Relaxed structures: CsK2OCl

In CsK2OCl, every K atom was replaced by Na, Ag or Tl. Each began in the structure of CsK2OCl, and the atoms and the lattice relaxed within its symmetry.

CsK2OCl (P4/mbm), unstable to distortion according to a learned potential, relaxed in PBEsol (VASP):
{"group": "P4/mbm", "cell": {"a": 7.116, "c": 5.775}, "sites": [["Cl", "2d", 0, 0.5, 0], ["Cs", "2a", 0, 0, 0], ["K", "4h", 0.1818, 0.6818, 0.5], ["O", "2b", 0, 0, 0.5]]}

CsK2OCl (P4/mbm), unstable to distortion according to a learned potential, relaxed in GAM (VASP):
{"group": "P4/mbm", "cell": {"a": 7.278, "c": 5.977}, "sites": [["Cl", "2d", 0, 0.5, 0], ["Cs", "2a", 0, 0, 0], ["K", "4h", 0.1807, 0.6807, 0.5], ["O", "2b", 0, 0, 0.5]]}

CsK2OCl (P4/mbm), unstable to distortion according to a learned potential, relaxed in LDA (SIESTA):
{"group": "P4/mbm", "cell": {"a": 6.866, "c": 5.604}, "sites": [["Cl", "2d", 0, 0.5, 0], ["Cs", "2a", 0, 0, 0], ["K", "4h", 0.173, 0.673, 0.5], ["O", "2b", 0, 0, 0.5]]}

CsNa2OCl (P4/mbm), unstable to distortion according to a learned potential, relaxed in GAM (VASP):
{"group": "P4/mbm", "cell": {"a": 6.683, "c": 6.172}, "sites": [["Cl", "2d", 0, 0.5, 0], ["Cs", "2a", 0, 0, 0], ["Na", "4h", 0.2489, 0.7489, 0.5], ["O", "2b", 0, 0, 0.5]]}

CsNa2OCl (P4/mbm), unstable to distortion according to a learned potential, relaxed in LDA (SIESTA):
{"group": "P4/mbm", "cell": {"a": 6.439, "c": 5.686}, "sites": [["Cl", "2d", 0, 0.5, 0], ["Cs", "2a", 0, 0, 0], ["Na", "4h", 0.2475, 0.7475, 0.5], ["O", "2b", 0, 0, 0.5]]}

CsAg2OCl (P4/mmm), unstable to distortion according to a learned potential, relaxed in GAM (VASP):
{"group": "P4/mmm", "cell": {"a": 4.561, "c": 6.666}, "sites": [["Ag", "2e", 0, 0.5, 0.5], ["Cl", "1c", 0.5, 0.5, 0], ["Cs", "1a", 0, 0, 0], ["O", "1b", 0, 0, 0.5]]}

CsAg2OCl (P4/mmm), unstable to distortion according to a learned potential, relaxed in LDA (SIESTA):
{"group": "P4/mmm", "cell": {"a": 4.314, "c": 5.769}, "sites": [["Ag", "2e", 0, 0.5, 0.5], ["Cl", "1c", 0.5, 0.5, 0], ["Cs", "1a", 0, 0, 0], ["O", "1b", 0, 0, 0.5]]}

CsTl2OCl (P4/mbm), unstable to distortion according to a learned potential, relaxed in GAM (VASP):
{"group": "P4/mbm", "cell": {"a": 7.057, "c": 6.723}, "sites": [["Cl", "2d", 0, 0.5, 0], ["Cs", "2a", 0, 0, 0], ["O", "2b", 0, 0, 0.5], ["Tl", "4h", 0.167, 0.667, 0.5]]}

CsTl2OCl (P4/mbm), unstable to distortion according to a learned potential, relaxed in LDA (SIESTA):
{"group": "P4/mbm", "cell": {"a": 6.677, "c": 6.001}, "sites": [["Cl", "2d", 0, 0.5, 0], ["Cs", "2a", 0, 0, 0], ["O", "2b", 0, 0, 0.5], ["Tl", "4h", 0.1626, 0.6626, 0.5]]}

CsAg2OCl (P4/mmm), held on the lattice of CsK2OCl, relaxed in PBEsol (VASP):
{"group": "P4/mmm", "cell": {"a": 5.032, "c": 5.775}, "sites": [["Ag", "2e", 0, 0.5, 0.5], ["Cl", "1c", 0.5, 0.5, 0], ["Cs", "1a", 0, 0, 0], ["O", "1b", 0, 0, 0.5]]}

CsAg2OCl (P4/mmm), held on the lattice of CsK2OCl, relaxed in GAM (VASP):
{"group": "P4/mmm", "cell": {"a": 5.146, "c": 5.977}, "sites": [["Ag", "2e", 0, 0.5, 0.5], ["Cl", "1c", 0.5, 0.5, 0], ["Cs", "1a", 0, 0, 0], ["O", "1b", 0, 0, 0.5]]}

CsAg2OCl (P4/mmm), held on the lattice of CsK2OCl, relaxed in LDA (SIESTA):
{"group": "P4/mmm", "cell": {"a": 4.856, "c": 5.604}, "sites": [["Ag", "2e", 0, 0.5, 0.5], ["Cl", "1c", 0.5, 0.5, 0], ["Cs", "1a", 0, 0, 0], ["O", "1b", 0, 0, 0.5]]}
